Relaxed point defects in Co3C (Pnma)

Each is one defect in a periodic cell, named by the atoms that it adds and removes. Nearby atoms may have rearranged, and its site needn't be the most stable one. Unless it was free, the lattice is the bulk crystal's, which may come from another functional.

Si in place of one Co atom (C24Co71Si, net moment 91.1 μB), relaxed in r2SCAN:
96
Lattice="4.8984 -6.645 -4.4318 -4.8984 -6.645 -4.4318 0 -6.645 -17.7271" pbc="T T T"
C -0.654 -18.117 -24.151
Co 0.897 -17.126 -23.638
Co -0.181 -14.949 -22.859
C -1.875 -14.95 -21.908
C 3.029 -14.987 -21.928
Co 1.547 -16.171 -21.408
Co 1.549 -13.77 -21.435
Co -3.357 -13.775 -21.344
Co -0.895 -16.137 -20.659
Co -0.899 -13.744 -20.668
Co -2.28 -11.636 -20.65
Co 2.613 -11.643 -20.665
C 0.59 -14.947 -20.176
C -0.598 -11.626 -19.711
Si -3.962 -12.88 -19.25
Co 0.893 -12.826 -19.212
Co 0.889 -10.43 -19.221
Co -1.57 -12.79 -18.473
Co 3.4 -12.78 -18.507
Co -1.552 -10.409 -18.478
Co -0.189 -14.94 -18.424
Co 3.332 -10.397 -18.427
Co -0.175 -8.303 -18.429
C 1.867 -11.634 -17.982
C -3.03 -11.538 -17.891
Co 1.574 -13.751 -17.009
Co 0.184 -11.644 -17.03
Co 1.556 -9.532 -17.013
Co -0.895 -13.748 -16.259
Co -0.917 -9.544 -16.253
Co -0.892 -7.152 -16.256
Co -2.272 -11.647 -16.171
Co 2.638 -11.629 -16.224
C 0.595 -14.919 -15.766
C 0.582 -8.45 -15.782
C -0.582 -11.632 -15.265
Co 0.894 -12.828 -14.783
Co -4.009 -10.421 -14.751
Co 0.887 -10.422 -14.77
Co -2.626 -8.289 -14.81
Co 2.257 -8.297 -14.784
Co -0.176 -14.957 -14.009
Co -1.552 -12.833 -14.025
Co -1.556 -10.428 -14.015
Co 3.338 -10.429 -14.015
Co -0.167 -8.261 -14.036
C -3.035 -11.635 -13.545
C 1.857 -11.631 -13.542
C -1.838 -8.306 -13.07
C 3.034 -8.302 -13.035
Co 0.181 -11.626 -12.585
Co -3.334 -9.498 -12.555
Co 1.554 -9.493 -12.555
Co 1.549 -7.082 -12.595
Co 0.166 -4.984 -12.561
Co -2.267 -11.628 -11.787
Co 2.629 -11.626 -11.783
Co -0.888 -9.502 -11.813
Co 4.016 -9.502 -11.807
Co -0.898 -7.106 -11.82
C 0.59 -8.279 -11.334
C -0.584 -11.641 -10.83
C -0.589 -4.971 -10.811
Co -2.626 -8.307 -10.372
Co 2.271 -8.303 -10.384
Co 0.896 -12.84 -10.335
Co 0.886 -10.439 -10.335
Co 0.89 -6.184 -10.347
Co -1.559 -10.431 -9.603
Co -0.176 -8.31 -9.573
Co -1.558 -6.184 -9.602
C -1.856 -8.314 -8.615
C 3.039 -8.305 -8.626
Co 0.179 -4.981 -8.154
Co 0.199 -11.653 -8.14
Co -3.34 -9.506 -8.129
Co 1.559 -9.503 -8.124
Co -3.337 -7.105 -8.134
Co 1.559 -7.106 -8.13
Co -0.885 -9.518 -7.381
Co -0.894 -7.111 -7.384
Co 4.011 -7.109 -7.38
C 0.587 -8.298 -6.898
C -0.589 -4.998 -6.398
Co 2.266 -8.304 -5.953
Co -2.625 -8.312 -5.949
Co 0.888 -6.19 -5.916
Co 0.897 -3.789 -5.914
Co -1.569 -6.198 -5.16
Co 3.343 -6.189 -5.17
Co -1.555 -3.788 -5.169
C -3.032 -4.989 -4.68
C 1.858 -5.001 -4.689
Co 0.181 -4.985 -3.732
Co -0.889 -2.86 -2.96
C 0.59 -1.65 -2.461

Si in place of one C atom (C23Co72Si, net moment 93.6 μB), relaxed in r2SCAN:
96
Lattice="4.8984 -6.645 -4.4318 -4.8984 -6.645 -4.4318 0 -6.645 -17.7271" pbc="T T T"
C -0.635 -18.268 -24.145
Co 0.771 -17.002 -23.756
Co -0.183 -14.934 -22.872
C 3.058 -15.059 -21.942
C -1.859 -14.976 -21.917
Co 1.557 -13.777 -21.455
Co 1.574 -16.183 -21.422
Co -3.332 -13.743 -21.443
Co -0.905 -16.149 -20.659
Co -0.869 -13.76 -20.714
Co 2.617 -11.634 -20.677
Co -2.277 -11.626 -20.573
C 0.594 -14.976 -20.201
C -0.553 -11.62 -19.714
Co -4.13 -12.9 -19.324
Co 0.941 -12.841 -19.248
Co 0.937 -10.414 -19.236
Co -1.362 -12.922 -18.502
Co 3.312 -12.841 -18.488
Co 3.309 -10.414 -18.478
Co -1.371 -10.32 -18.494
Co -0.148 -15.001 -18.434
Co -0.141 -8.245 -18.434
Si -2.992 -11.63 -17.978
C 1.857 -11.631 -17.96
Co 1.552 -13.746 -17.004
Co 0.16 -11.629 -17.017
Co 1.547 -9.499 -16.983
Co -0.949 -7.138 -16.307
Co -0.888 -13.745 -16.219
Co 2.569 -11.63 -16.183
Co -0.879 -9.528 -16.195
Co -2.248 -11.638 -15.968
C 0.588 -14.935 -15.755
C 0.579 -8.279 -15.755
C -0.541 -11.626 -15.218
Co 0.898 -12.837 -14.757
Co -4.012 -10.446 -14.757
Co -2.628 -8.331 -14.815
Co 2.271 -8.313 -14.805
Co 0.909 -10.427 -14.739
Co -0.171 -14.958 -13.999
Co -1.534 -12.852 -13.966
Co -1.537 -10.419 -13.964
Co 3.336 -10.435 -14.012
Co -0.18 -8.314 -13.992
C -3.03 -11.643 -13.543
C 1.867 -11.648 -13.522
C 3.058 -8.26 -13.057
C -1.859 -8.304 -13.048
Co 0.191 -11.619 -12.573
Co 1.566 -9.482 -12.551
Co 1.579 -7.081 -12.571
Co -0.016 -4.983 -12.558
Co -3.337 -9.502 -12.549
Co -2.264 -11.627 -11.783
Co 2.634 -11.611 -11.775
Co -0.878 -9.498 -11.792
Co 4.006 -9.499 -11.816
Co -0.908 -7.109 -11.811
C 0.595 -8.262 -11.324
C -0.579 -11.616 -10.831
C -0.61 -5.001 -10.785
Co -2.627 -8.309 -10.389
Co 2.275 -8.297 -10.379
Co 0.912 -12.796 -10.341
Co 0.907 -10.414 -10.346
Co 0.88 -6.204 -10.319
Co -1.559 -10.426 -9.619
Co -0.175 -8.312 -9.57
Co -1.564 -6.202 -9.581
C 3.048 -8.282 -8.617
C -1.868 -8.24 -8.64
Co 0.172 -11.628 -8.17
Co -3.342 -9.499 -8.161
Co 1.565 -9.511 -8.159
Co 0.187 -4.981 -8.157
Co -3.344 -7.096 -8.107
Co 1.557 -7.114 -8.109
Co -0.948 -9.479 -7.439
Co -0.883 -7.089 -7.358
Co 4.02 -7.106 -7.349
C 0.579 -8.343 -6.903
C -0.587 -4.985 -6.406
Co 2.273 -8.291 -5.953
Co -2.622 -8.285 -5.946
Co 0.898 -6.177 -5.909
Co 0.887 -3.777 -5.926
Co -1.551 -6.168 -5.156
Co 3.336 -6.17 -5.182
Co -1.55 -3.783 -5.171
C 1.861 -4.963 -4.697
C -3.024 -4.965 -4.631
Co 0.184 -4.988 -3.745
Co -0.872 -2.858 -2.993
C 0.599 -1.68 -2.469
